Relaxed structures: P63/mmc YCuO2(11-20) on P63mc InN(11-20)

1 cell of YCuO2(11-20) on 2 of InN(11-20), with [1-100] along [1-100]; the film is strained by +0.9% and +0.6% in the plane and −0.7% along its normal. The learned potential PET-MAD placed the film on the substrate, for up to three pairs of terminations. DFT then relaxed up to 6 Å on each side of the interface, with the rest of the substrate held and the rest of the film rigid, and the same atoms of each slab alone.

The interface (22 Cu, 52 In, 52 N, 44 O and 22 Y atoms), relaxed in r2SCAN+rVV10:
192
Lattice="0 6.1322 0 -11.4461 0 0 0 0 53.76" pbc="T T F"
N -10.735 1.997 6.595
N -5.012 1.997 6.595
N -7.873 4.13 6.598
N -2.15 4.13 6.598
In -8.709 2.245 6.845
In -2.986 2.245 6.845
In -5.847 3.882 6.848
In -0.124 3.882 6.848
In -11.436 0.993 8.348
In -5.713 0.993 8.348
N -7.876 1.031 8.393
N -2.153 1.031 8.393
N -10.738 5.1 8.393
In -8.574 5.137 8.35
N -5.014 5.1 8.393
In -2.851 5.137 8.35
N -10.751 2.032 10.149
N -5.028 2.032 10.149
N -7.89 4.099 10.15
N -2.167 4.099 10.15
In -8.581 2.053 10.187
In -2.858 2.053 10.187
In -11.443 4.077 10.188
In -5.72 4.077 10.188
In -11.435 1.022 11.929
N -7.88 1.022 11.929
In -5.713 1.022 11.929
N -2.157 1.022 11.929
N -10.741 5.11 11.929
In -8.574 5.11 11.929
N -5.018 5.11 11.929
In -2.851 5.11 11.929
N -10.741 2.044 13.699
In -8.574 2.044 13.699
N -5.018 2.044 13.699
In -2.851 2.044 13.699
In -11.435 4.088 13.699
N -7.88 4.088 13.699
In -5.713 4.088 13.699
N -2.157 4.088 13.699
In -11.435 1.022 15.469
N -7.88 1.022 15.469
In -5.713 1.022 15.469
N -2.157 1.022 15.469
N -10.741 5.11 15.469
In -8.574 5.11 15.469
N -5.018 5.11 15.469
In -2.851 5.11 15.469
N -10.741 2.044 17.239
In -8.574 2.044 17.239
N -5.018 2.044 17.239
In -2.851 2.044 17.239
In -11.435 4.088 17.239
N -7.88 4.088 17.239
In -5.713 4.088 17.239
N -2.157 4.088 17.239
In -11.435 1.022 19.009
N -7.88 1.022 19.009
In -5.713 1.022 19.009
N -2.157 1.022 19.009
N -10.741 5.11 19.009
In -8.574 5.11 19.009
N -5.018 5.11 19.009
In -2.851 5.11 19.009
N -10.741 2.044 20.78
In -8.574 2.044 20.78
N -5.018 2.044 20.78
In -2.851 2.044 20.78
In -11.435 4.088 20.78
N -7.88 4.088 20.78
In -5.713 4.088 20.78
N -2.157 4.088 20.78
In -11.435 1.022 22.55
N -7.88 1.022 22.55
In -5.713 1.022 22.55
N -2.157 1.022 22.55
N -10.741 5.11 22.55
In -8.574 5.11 22.55
N -5.018 5.11 22.55
In -2.851 5.11 22.55
N -10.74 2.001 24.324
N -5.018 2.045 24.332
In -2.849 2.041 24.343
In -11.428 4.038 24.26
N -7.88 4.062 24.305
In -5.721 4.082 24.291
N -2.147 4.08 24.294
In -8.569 2.013 24.355
N -10.693 5.046 26.043
In -2.87 5.129 26.038
In -11.428 0.927 26.092
N -7.87 0.999 26.142
N -2.155 1.021 26.139
In -5.711 1.069 26.143
In -8.53 5.082 26.09
N -5.028 5.158 26.059
In -0.082 3.81 27.531
In -5.748 4.016 27.699
N -2.157 4.098 27.723
N -10.736 1.884 27.845
N -7.852 4.011 27.828
In -2.853 1.987 27.943
N -4.994 2.082 27.941
In -8.611 1.981 27.96
Cu -5.641 0.656 29.385
O -7.56 0.794 29.542
O -3.831 0.298 29.786
O -1.772 2.39 29.852
Cu -11.354 2.543 29.907
Y -2.628 4.617 29.894
Y -8.341 4.788 29.911
O -9.573 2.98 30.146
Y -2.884 1.496 31.51
Y -8.438 1.711 31.515
O -3.743 3.613 31.541
Cu -5.54 3.717 31.57
O -7.337 3.754 31.575
O -1.647 5.678 31.563
Cu -11.283 5.787 31.588
O -9.47 5.824 31.563
Cu -11.326 2.592 33.242
Cu -5.601 0.536 33.345
O -3.79 0.491 33.343
O -7.408 0.604 33.288
O -1.708 2.556 33.252
O -9.497 2.661 33.306
Y -2.677 4.622 33.317
Y -8.485 4.704 33.316
Y -8.447 1.607 35.042
Y -2.723 1.602 35.043
O -7.405 3.634 35.042
Cu -5.587 3.646 35.04
O -3.768 3.655 35.044
Cu -11.309 5.694 35.042
O -9.491 5.711 35.042
O -1.682 5.683 35.044
O -7.405 0.568 36.79
Cu -5.587 0.58 36.788
O -3.768 0.589 36.792
Cu -11.309 2.628 36.79
O -9.491 2.645 36.791
O -1.682 2.616 36.792
Y -8.447 4.673 36.79
Y -2.723 4.668 36.791
Y -8.447 1.607 38.538
Y -2.723 1.602 38.539
O -7.405 3.634 38.538
Cu -5.587 3.646 38.536
O -3.768 3.655 38.54
Cu -11.309 5.694 38.538
O -9.491 5.711 38.538
O -1.682 5.683 38.54
O -7.405 0.568 40.286
Cu -5.587 0.58 40.284
O -3.768 0.589 40.288
Cu -11.309 2.628 40.285
O -9.491 2.645 40.286
O -1.682 2.616 40.288
Y -8.447 4.673 40.286
Y -2.723 4.668 40.287
Y -8.447 1.607 42.034
Y -2.723 1.602 42.035
O -7.405 3.634 42.034
Cu -5.587 3.646 42.032
O -3.768 3.655 42.036
Cu -11.309 5.694 42.033
O -9.491 5.711 42.035
O -1.682 5.683 42.036
Y -8.447 4.672 43.735
Y -2.724 4.669 43.742
O -7.411 0.578 43.78
Cu -5.585 0.571 43.799
O -3.76 0.577 43.784
Cu -11.311 2.641 43.801
O -9.486 2.632 43.781
O -1.69 2.629 43.784
O -7.399 3.666 45.519
Cu -5.59 3.725 45.471
O -3.781 3.665 45.525
Cu -11.312 5.611 45.479
O -9.503 5.673 45.52
O -1.675 5.674 45.529
Y -8.446 1.603 45.618
Y -2.724 1.605 45.625
Cu -5.588 0.389 47.048
Cu -11.31 2.828 47.043
Y -8.453 4.67 47.106
Y -2.729 4.67 47.112
O -7.383 0.407 47.152
O -3.795 0.413 47.156
O -9.518 2.79 47.152
O -1.658 2.799 47.158

The strained slab of P63/mmc YCuO2(11-20) alone (22 Cu, 44 O and 22 Y atoms), relaxed in r2SCAN+rVV10:
88
Lattice="0 6.1322 0 -11.4461 0 0 0 0 30.24" pbc="T T F"
O -7.376 0.412 6.509
O -3.79 0.417 6.507
O -9.512 2.802 6.508
O -1.652 2.807 6.508
Cu -5.583 0.383 6.579
Cu -11.305 2.839 6.58
Y -8.451 4.677 6.556
Y -2.724 4.676 6.552
Y -8.441 1.611 8.037
Y -2.721 1.61 8.035
O -7.392 3.673 8.137
O -3.777 3.669 8.135
O -9.5 5.684 8.141
O -1.668 5.682 8.133
Cu -5.584 3.741 8.172
Cu -11.307 5.611 8.172
O -7.403 0.582 9.875
Cu -5.58 0.569 9.853
O -3.757 0.582 9.875
O -9.482 2.641 9.875
O -1.683 2.638 9.874
Cu -11.305 2.654 9.852
Y -8.444 4.678 9.92
Y -2.721 4.675 9.916
Y -8.441 1.613 11.622
Y -2.718 1.608 11.624
O -7.4 3.64 11.623
Cu -5.582 3.652 11.621
O -3.763 3.661 11.624
Cu -11.304 5.7 11.622
O -9.486 5.717 11.623
O -1.677 5.689 11.624
O -7.4 0.574 13.371
Cu -5.582 0.586 13.368
O -3.763 0.595 13.372
Cu -11.304 2.634 13.37
O -1.677 2.623 13.372
O -9.486 2.651 13.371
Y -8.441 4.679 13.37
Y -2.718 4.674 13.372
Y -8.441 1.613 15.118
Y -2.718 1.608 15.12
O -7.4 3.64 15.119
Cu -5.582 3.652 15.116
O -3.763 3.661 15.12
Cu -11.304 5.7 15.118
O -9.486 5.717 15.119
O -1.677 5.689 15.12
O -7.4 0.574 16.866
Cu -5.582 0.586 16.864
O -3.763 0.595 16.868
Cu -11.304 2.634 16.866
O -1.677 2.623 16.868
O -9.486 2.651 16.867
Y -8.441 4.679 16.866
Y -2.718 4.674 16.868
Y -8.441 1.613 18.614
Y -2.718 1.608 18.616
O -7.4 3.64 18.614
Cu -5.582 3.652 18.612
O -3.763 3.661 18.616
Cu -11.304 5.7 18.614
O -9.486 5.717 18.615
O -1.677 5.689 18.616
Y -8.442 4.678 20.315
Y -2.719 4.675 20.322
O -7.406 0.584 20.361
Cu -5.58 0.577 20.38
O -3.755 0.583 20.365
Cu -11.306 2.647 20.381
O -9.481 2.638 20.361
O -1.685 2.635 20.365
O -7.394 3.672 22.099
Cu -5.585 3.731 22.052
O -3.776 3.671 22.106
Cu -11.307 5.617 22.059
O -9.498 5.679 22.1
O -1.67 5.68 22.109
Y -8.441 1.61 22.199
Y -2.719 1.611 22.206
Cu -5.583 0.396 23.628
Cu -11.305 2.834 23.623
O -7.377 0.413 23.732
O -3.79 0.419 23.736
O -9.513 2.796 23.733
O -1.653 2.805 23.738
Y -8.448 4.676 23.686
Y -2.724 4.676 23.693
